Relaxed crystal structures

CaScGe (I4/mmm), relaxed in r2SCAN:
{"group": "I4/mmm", "cell": {"a": 4.356, "c": 15.611}, "sites": [["Ca", "4e", 0, 0, 0.324], ["Sc", "4c", 0, 0.5, 0], ["Ge", "4e", 0, 0, 0.1217]]}

YScGe2 (Pmmn), relaxed in r2SCAN:
{"group": "Pmmn", "origin": 2, "cell": {"a": 4.167, "b": 3.867, "c": 10.4}, "sites": [["Y", "2a", 0.25, 0.25, 0.1154], ["Sc", "2b", 0.25, 0.75, 0.3897], ["Ge", "2a", 0.25, 0.25, 0.827], ["Ge", "2b", 0.25, 0.75, 0.6534]]}

ThScGe (I4/mmm), relaxed in r2SCAN:
{"group": "I4/mmm", "cell": {"a": 4.281, "c": 16.126}, "sites": [["Th", "4e", 0, 0, 0.3221], ["Sc", "4c", 0, 0.5, 0], ["Ge", "4e", 0, 0, 0.1226]]}

La3Sc2Ge3 (P4/mmm), relaxed in r2SCAN:
{"group": "P4/mmm", "cell": {"a": 4.372, "c": 11.721}, "sites": [["Sc", "2f", 0, 0.5, 0], ["Ge", "2g", 0, 0, 0.1663], ["La", "2h", 0.5, 0.5, 0.2453], ["La", "1b", 0, 0, 0.5], ["Ge", "1d", 0.5, 0.5, 0.5]]}

CaScGe2 (Pmmn), relaxed in r2SCAN:
{"group": "Pmmn", "origin": 2, "cell": {"a": 4.236, "b": 3.852, "c": 10.589}, "sites": [["Ca", "2a", 0.25, 0.25, 0.1155], ["Sc", "2b", 0.25, 0.75, 0.3918], ["Ge", "2a", 0.25, 0.25, 0.8114], ["Ge", "2b", 0.25, 0.75, 0.65]]}

Ca3ScGe4 (Pmm2), relaxed in r2SCAN:
{"group": "Pmm2", "cell": {"a": 4.4, "b": 3.922, "c": 10.678}, "sites": [["Ca", "1a", 0, 0, 0.1146], ["Ge", "1d", 0.5, 0.5, 0.1805], ["Ge", "1c", 0.5, 0, 0.336], ["Ca", "1b", 0, 0.5, 0.3908], ["Sc", "1c", 0.5, 0, 0.6131], ["Ge", "1b", 0, 0.5, 0.6604], ["Ge", "1a", 0, 0, 0.8172], ["Ca", "1d", 0.5, 0.5, 0.8851]]}

CaSc3Ge4 (Pmm2), relaxed in r2SCAN:
{"group": "Pmm2", "cell": {"a": 4.133, "b": 3.8, "c": 10.347}, "sites": [["Sc", "1a", 0, 0, 0.11], ["Ge", "1d", 0.5, 0.5, 0.1533], ["Ge", "1c", 0.5, 0, 0.3281], ["Sc", "1b", 0, 0.5, 0.3733], ["Ca", "1c", 0.5, 0, 0.6074], ["Ge", "1b", 0, 0.5, 0.6791], ["Ge", "1a", 0, 0, 0.8448], ["Sc", "1d", 0.5, 0.5, 0.8877]]}

CaScGe2 (Pmmn), relaxed in PBEsol:
{"group": "Pmmn", "origin": 2, "cell": {"a": 4.182, "b": 3.823, "c": 10.523}, "sites": [["Ca", "2a", 0.25, 0.25, 0.1143], ["Sc", "2b", 0.25, 0.75, 0.3913], ["Ge", "2a", 0.25, 0.25, 0.8115], ["Ge", "2b", 0.25, 0.75, 0.6494]]}

CaScGe2 (P21/m), relaxed in PBEsol:
{"group": "P2_1/m", "cell": {"a": 8.543, "b": 3.813, "c": 5.558, "beta": 111.94}, "sites": [["Sc", "2e", 0.0681, 0.25, 0.2692], ["Ca", "2e", 0.5699, 0.25, 0.2795], ["Ge", "2e", 0.1852, 0.25, 0.8115], ["Ge", "2e", 0.7271, 0.25, 0.8521]]}

CaScGe2 (P21/m), relaxed in r2SCAN:
{"group": "P2_1/m", "cell": {"a": 8.628, "b": 3.844, "c": 5.601, "beta": 111.95}, "sites": [["Sc", "2e", 0.0677, 0.25, 0.2692], ["Ca", "2e", 0.5702, 0.25, 0.2789], ["Ge", "2e", 0.1856, 0.25, 0.8129], ["Ge", "2e", 0.7265, 0.25, 0.8524]]}
